Relaxed crystal structures

MgCd3Se4 (I-42m), relaxed in HSE06:
{"group": "I-42m", "cell": {"a": 6.093, "c": 12.177}, "sites": [["Cd", "2a", 0, 0, 0], ["Cd", "4d", 0, 0.5, 0.25], ["Mg", "2b", 0, 0, 0.5], ["Se", "8i", 0.2443, 0.2443, 0.3776]]}
